Relaxed crystal structures

CaVC (P4/nmm), relaxed in r2SCAN:
{"group": "P4/nmm", "origin": 2, "cell": {"a": 3.488, "c": 8.582}, "sites": [["Ca", "2c", 0.25, 0.25, 0.3056], ["V", "2a", 0.75, 0.25, 0], ["C", "2c", 0.25, 0.25, 0.8684]]}

CaVC (C2/m), relaxed in r2SCAN:
{"group": "C2/m", "cell": {"a": 10.033, "b": 3.482, "c": 5.795, "beta": 102.47}, "sites": [["Ca", "4i", 0.3877, 0, 1.1615], ["V", "4i", 0.1461, 0, 0.4074], ["C", "4i", 0.2045, 0.5, 0.2927]]}

CaVC (P4/nmm), relaxed in r2SCAN:
{"group": "P4/nmm", "origin": 2, "cell": {"a": 4.125, "c": 94.555}, "sites": [["V", "2a", 0.75, 0.25, 0], ["C", "2c", 0.25, 0.25, 0], ["C", "4f", 0.75, 0.25, 0.0219], ["V", "2c", 0.25, 0.25, 0.0221], ["V", "2c", 0.25, 0.25, 0.9779], ["V", "4f", 0.75, 0.25, 0.0438], ["C", "2c", 0.25, 0.25, 0.0439], ["C", "2c", 0.25, 0.25, 0.9561], ["C", "4f", 0.75, 0.25, 0.066], ["V", "2c", 0.25, 0.25, 0.0657], ["V", "2c", 0.25, 0.25, 0.9343], ["V", "4f", 0.75, 0.25, 0.088], ["C", "2c", 0.25, 0.25, 0.0877], ["C", "2c", 0.25, 0.25, 0.9122], ["C", "4f", 0.75, 0.25, 0.1101], ["V", "2c", 0.25, 0.25, 0.1094], ["V", "2c", 0.25, 0.25, 0.8908], ["V", "4f", 0.75, 0.25, 0.1303], ["C", "2c", 0.25, 0.25, 0.1326], ["C", "2c", 0.25, 0.25, 0.8668], ["Ca", "2c", 0.25, 0.25, 0.1586], ["Ca", "2c", 0.25, 0.25, 0.2149], ["Ca", "2c", 0.25, 0.25, 0.269], ["Ca", "2c", 0.25, 0.25, 0.3233], ["Ca", "2c", 0.25, 0.25, 0.3777], ["Ca", "2c", 0.25, 0.25, 0.4321], ["Ca", "2c", 0.25, 0.25, 0.4864], ["Ca", "2c", 0.25, 0.25, 0.5408], ["Ca", "2c", 0.25, 0.25, 0.5951], ["Ca", "2c", 0.25, 0.25, 0.6494], ["Ca", "2c", 0.25, 0.25, 0.7038], ["Ca", "2c", 0.25, 0.25, 0.7581], ["Ca", "2c", 0.25, 0.25, 0.8122]]}

CaVC (P-1), relaxed in r2SCAN:
{"group": "P-1", "cell": {"a": 5.077, "b": 5.89, "c": 50.318, "alpha": 89.98, "beta": 89.74, "gamma": 89.85}, "sites": [["C", "1a", 0, 0, 0], ["C", "1c", 0, 0.5, 0], ["C", "2i", 0.5042, 0.2492, -0.0001], ["V", "2i", 0.3399, -0.0114, 0.0236], ["V", "2i", 0.3352, 0.5095, 0.0226], ["V", "2i", 0.8187, 0.2487, 0.0227], ["V", "2i", 0.8405, 0.7492, 0.0237], ["C", "2i", 0.6631, -0.0003, 0.0481], ["C", "2i", 0.6708, 0.4968, 0.0474], ["C", "2i", 0.1686, 0.7508, 0.0475], ["V", "2i", -0.0282, -0.0146, 0.0708], ["V", "2i", 0.0095, 0.5115, 0.0724], ["V", "2i", 0.534, 0.2611, 0.0704], ["V", "2i", 0.5043, 0.7311, 0.069], ["C", "2i", 0.3402, 0.4935, 0.0942], ["C", "2i", 0.844, 0.2439, 0.0936], ["C", "2i", 0.8389, 0.7485, 0.094], ["V", "2i", 0.7047, -0.005, 0.1221], ["V", "2i", 0.6584, 0.4937, 0.1176], ["V", "2i", 0.171, 0.2625, 0.12], ["V", "2i", 0.1743, 0.7266, 0.1215], ["C", "2i", 0.018, -0.0051, 0.1393], ["C", "2i", 0.0212, 0.4917, 0.1404], ["C", "2i", 0.5106, 0.2454, 0.1398], ["C", "2i", 0.5093, 0.7458, 0.1402], ["Ca", "2i", 0.3175, 0.0014, 0.1741], ["Ca", "2i", 0.719, 0.5011, 0.1757], ["Ca", "2i", 0.7639, 0.0011, 0.2404], ["Ca", "2i", 0.2594, 0.501, 0.2406], ["Ca", "2i", 0.2589, 0.0009, 0.2987], ["Ca", "2i", 0.7586, 0.5009, 0.2987], ["Ca", "2i", 0.7562, 0.0007, 0.3564], ["Ca", "2i", 0.256, 0.5007, 0.3564], ["Ca", "2i", 0.2536, 0.0004, 0.4138], ["Ca", "2i", 0.7536, 0.5004, 0.4138], ["Ca", "2i", 0.7512, 0.0001, 0.4713], ["Ca", "2i", 0.2512, 0.5001, 0.4713]]}

V6C5 (P-1), no spin, relaxed in r2SCAN:
{"group": "P-1", "cell": {"a": 5.051, "b": 5.865, "c": 14.295, "alpha": 90.26, "beta": 89.37, "gamma": 89.78}, "sites": [["C", "1a", 0, 0, 0], ["C", "1c", 0, 0.5, 0], ["C", "2i", 0.5035, 0.2487, -0.0003], ["V", "2i", 0.338, -0.0095, 0.0828], ["V", "2i", 0.3344, 0.5116, 0.08], ["V", "2i", 0.8163, 0.2492, 0.0802], ["V", "2i", 0.8394, 0.7508, 0.083], ["C", "2i", 0.6608, 0.0023, 0.1695], ["C", "2i", 0.6676, 0.4983, 0.1679], ["C", "2i", 0.1664, 0.7523, 0.1675], ["V", "2i", -0.028, -0.013, 0.2504], ["V", "2i", 0.0026, 0.5139, 0.2549], ["V", "2i", 0.5294, 0.2619, 0.2499], ["V", "2i", 0.4991, 0.736, 0.2445], ["C", "2i", 0.333, 0.497, 0.3323], ["C", "2i", 0.8384, 0.2465, 0.3311], ["C", "2i", 0.8329, 0.752, 0.3323], ["V", "2i", 0.6901, -0.0009, 0.424], ["V", "2i", 0.6564, 0.5, 0.4141], ["V", "2i", 0.1629, 0.2623, 0.4168], ["V", "2i", 0.1644, 0.7343, 0.4208], ["C", "1b", 0, 0, 0.5], ["C", "1g", 0, 0.5, 0.5], ["C", "2i", 0.5006, 0.2464, 0.4999]]}

V6C5 (Cmmm), no spin, relaxed in r2SCAN:
{"group": "Cmmm", "cell": {"a": 12.303, "b": 4.127, "c": 4.127}, "sites": [["V", "2b", 0.5, 0, 0], ["V", "2d", 0, 0, 0.5], ["C", "2c", 0.5, 0, 0.5], ["V", "4g", 0.1726, 0, 0], ["V", "4h", 0.3384, 0, 0.5], ["C", "4g", 0.3332, 0, 0], ["C", "4h", 0.1645, 0, 0.5]]}

CaVC (P1), relaxed in r2SCAN:
{"group": "P1", "cell": {"a": 5.8, "b": 5.789, "c": 44.908, "alpha": 88.22, "beta": 88.3, "gamma": 90.01}, "sites": [["V", "1a", 0.25, 0.25, 0.001], ["V", "1a", 0.7308, 0.25, 0.001], ["V", "1a", 0.2499, 0.7266, 0.001], ["V", "1a", 0.7307, 0.7266, 0.001], ["C", "1a", 0.4914, -0.0106, 0.9964], ["C", "1a", -0.0084, 0.4896, 0.9957], ["C", "1a", 0.4915, 0.4895, 0.9961], ["V", "1a", 0.9796, 0.977, 0.0478], ["V", "1a", 0.4808, 0.9783, 0.0424], ["V", "1a", 0.9805, 0.4779, 0.0439], ["V", "1a", 0.4797, 0.4771, 0.0474], ["C", "1a", 0.2315, 0.2262, 0.0441], ["C", "1a", 0.7294, 0.2262, 0.0442], ["C", "1a", 0.2315, 0.7295, 0.0442], ["C", "1a", 0.7293, 0.7295, 0.0441], ["V", "1a", 0.2093, 0.2248, 0.0909], ["V", "1a", 0.7302, 0.2248, 0.0909], ["V", "1a", 0.2091, 0.7084, 0.0909], ["V", "1a", 0.73, 0.7084, 0.0909], ["C", "1a", 0.9696, 0.9665, 0.0911], ["C", "1a", 0.9696, 0.4665, 0.0911], ["C", "1a", 0.4696, 0.4665, 0.091], ["V", "1a", 0.9592, 0.9556, 0.1363], ["V", "1a", 0.4582, 0.9546, 0.1405], ["V", "1a", 0.9586, 0.455, 0.1389], ["V", "1a", 0.4597, 0.4562, 0.134], ["C", "1a", 0.2124, 0.2058, 0.1372], ["C", "1a", 0.7057, 0.2055, 0.1374], ["C", "1a", 0.2122, 0.7052, 0.1374], ["C", "1a", 0.7056, 0.7049, 0.1372], ["V", "1a", 0.189, 0.1866, 0.1834], ["V", "1a", 0.708, 0.1869, 0.1829], ["V", "1a", 0.1889, 0.7017, 0.1829], ["V", "1a", 0.7077, 0.7018, 0.1834], ["C", "1a", 0.9483, 0.9441, 0.1837], ["C", "1a", 0.4482, 0.9441, 0.184], ["C", "1a", 0.9482, 0.4441, 0.184], ["V", "1a", 0.938, 0.9334, 0.2283], ["V", "1a", 0.4384, 0.9337, 0.2268], ["V", "1a", 0.9383, 0.4337, 0.227], ["V", "1a", 0.4377, 0.4331, 0.2295], ["C", "1a", 0.188, 0.1833, 0.2313], ["C", "1a", 0.6866, 0.1828, 0.2327], ["C", "1a", 0.1874, 0.6819, 0.2327], ["C", "1a", 0.6867, 0.682, 0.2313], ["Ca", "1a", 0.1751, 0.1703, 0.2866], ["Ca", "1a", 0.6735, 0.6685, 0.2866], ["Ca", "1a", 0.6601, 0.1545, 0.3487], ["Ca", "1a", 0.1595, 0.6545, 0.3487], ["Ca", "1a", 0.1451, 0.1401, 0.4075], ["Ca", "1a", 0.6466, 0.6409, 0.4075], ["Ca", "1a", 0.6278, 0.1294, 0.4659], ["Ca", "1a", 0.1349, 0.624, 0.4661], ["Ca", "1a", 0.1002, 0.0948, 0.5272], ["Ca", "1a", 0.629, 0.6314, 0.5272], ["Ca", "1a", 0.5458, 0.0897, 0.5883], ["Ca", "1a", 0.0906, 0.5538, 0.5883], ["Ca", "1a", 0.0675, 0.0716, 0.6439], ["Ca", "1a", 0.5706, 0.5722, 0.6502], ["Ca", "1a", 0.5579, 0.0593, 0.705], ["Ca", "1a", 0.0574, 0.559, 0.705], ["Ca", "1a", 0.0445, 0.0453, 0.7633], ["Ca", "1a", 0.5452, 0.5457, 0.7627], ["Ca", "1a", 0.5316, 0.0317, 0.8211], ["Ca", "1a", 0.0318, 0.5316, 0.8212], ["Ca", "1a", 0.0182, 0.0175, 0.8799], ["Ca", "1a", 0.5183, 0.5176, 0.8794], ["Ca", "1a", 0.5039, 0.0025, 0.9418], ["Ca", "1a", 0.0041, 0.5027, 0.9411], ["C", "1a", -0.0333, -0.0259, 0.5772], ["C", "1a", 0.1135, 0.1216, 0.5883], ["C", "1a", 0.8336, 0.8374, 0.5624]]}

CaVC (Cmme), relaxed in r2SCAN:
{"group": "Cmme", "cell": {"a": 5.819, "b": 5.846, "c": 94.589}, "sites": [["Ca", "4g", 0, 0.25, 0.1577], ["Ca", "4g", 0, 0.25, 0.2147], ["Ca", "4g", 0, 0.25, 0.2688], ["Ca", "4g", 0, 0.25, 0.3231], ["Ca", "4g", 0, 0.25, 0.3775], ["Ca", "4g", 0, 0.25, 0.432], ["Ca", "4g", 0, 0.25, 0.4864], ["Ca", "4g", 0, 0.25, 0.5408], ["Ca", "4g", 0, 0.25, 0.5952], ["Ca", "4g", 0, 0.25, 0.6497], ["Ca", "4g", 0, 0.25, 0.7041], ["Ca", "4g", 0, 0.25, 0.7583], ["Ca", "4g", 0, 0.25, 0.8127], ["V", "4c", 0, 0, 0], ["V", "8m", 0, 0, 0.0438], ["V", "8m", 0, 0.0001, 0.912], ["V", "8m", 0, 0.005, 0.8698], ["V", "8n", 0.2475, 0.25, 0.1093], ["V", "8n", 0.25, 0.25, 0.0221], ["V", "8n", 0.2499, 0.25, 0.0657], ["C", "4e", 0.25, 0.25, 0], ["C", "8m", 0, 0, 0.0219], ["C", "8m", 0, 0, 0.934], ["C", "8m", 0, 0.0013, 0.89], ["C", "8n", 0.2477, 0.25, 0.1331], ["C", "8n", 0.25, 0.25, 0.0439], ["C", "8n", 0.2497, 0.25, 0.0878]]}

CaVC (Pnma), relaxed in r2SCAN:
{"group": "Pnma", "cell": {"a": 9.362, "b": 3.412, "c": 7.046}, "sites": [["Ca", "4c", 0.1998, 0.25, 0.5538], ["V", "4c", -0.0071, 0.25, 0.1475], ["C", "4c", 0.895, -0.25, 0.0911]]}

CaVC (Cmcm), no spin, relaxed in r2SCAN:
{"group": "Cmcm", "cell": {"a": 4.109, "b": 88.543, "c": 4.109}, "sites": [["C", "4c", 0, 0.0116, 0.25], ["C", "4c", 0, 0.4884, 0.25], ["V", "4c", 0, 0.988, 0.25], ["V", "4c", 0, 0.512, 0.25], ["V", "4c", 0, 0.0348, 0.25], ["V", "4c", 0, 0.4653, 0.25], ["C", "4c", 0, 0.9645, 0.25], ["C", "4c", 0, 0.5355, 0.25], ["C", "4c", 0, 0.0596, 0.25], ["C", "4c", 0, 0.4397, 0.25], ["V", "4c", 0, 0.9428, 0.25], ["V", "4c", 0, 0.5572, 0.25], ["Ca", "4c", 0, 0.0874, 0.25], ["Ca", "4c", 0, 0.3813, 0.25], ["Ca", "4c", 0, 0.148, 0.25], ["Ca", "4c", 0, 0.323, 0.25], ["Ca", "4c", 0, 0.2061, 0.25], ["Ca", "4c", 0, 0.2646, 0.25]]}

CaVC (P-1), relaxed in r2SCAN:
{"group": "P-1", "cell": {"a": 4.077, "b": 6.581, "c": 37.449, "alpha": 93.9, "beta": 91.95, "gamma": 90.37}, "sites": [["Ca", "2i", 0.0063, 0.2586, 0.031], ["Ca", "2i", 0.0232, 0.3136, 0.21], ["Ca", "2i", 0.0518, 0.7933, 0.1503], ["Ca", "2i", 0.1446, 0.8646, 0.3367], ["Ca", "2i", 0.3345, 0.3345, 0.3047], ["Ca", "2i", 0.4094, 0.1755, 0.7573], ["Ca", "2i", 0.4738, 0.7152, 0.8792], ["Ca", "2i", 0.4795, 0.2342, 0.9407], ["V", "2i", 0.2162, 0.5033, 0.3902], ["V", "2i", 0.2255, 0.0975, 0.4183], ["V", "2i", 0.2359, 0.7374, 0.4578], ["V", "2i", 0.2471, 0.337, 0.4902], ["V", "2i", 0.2591, 0.959, 0.5284], ["V", "2i", 0.2687, 0.5736, 0.5596], ["V", "2i", 0.2812, 0.2038, 0.5934], ["V", "2i", 0.2866, 0.7766, 0.6275], ["C", "2i", 0.21, 0.2076, 0.3641], ["C", "2i", 0.2185, 0.8063, 0.4018], ["C", "2i", 0.2308, 0.4256, 0.4383], ["C", "2i", 0.2417, 0.0394, 0.4732], ["C", "2i", 0.2526, 0.6558, 0.5095], ["C", "2i", 0.2646, 0.268, 0.5439], ["C", "2i", 0.2747, 0.8828, 0.5811], ["C", "2i", 0.2866, 0.4872, 0.6178]]}
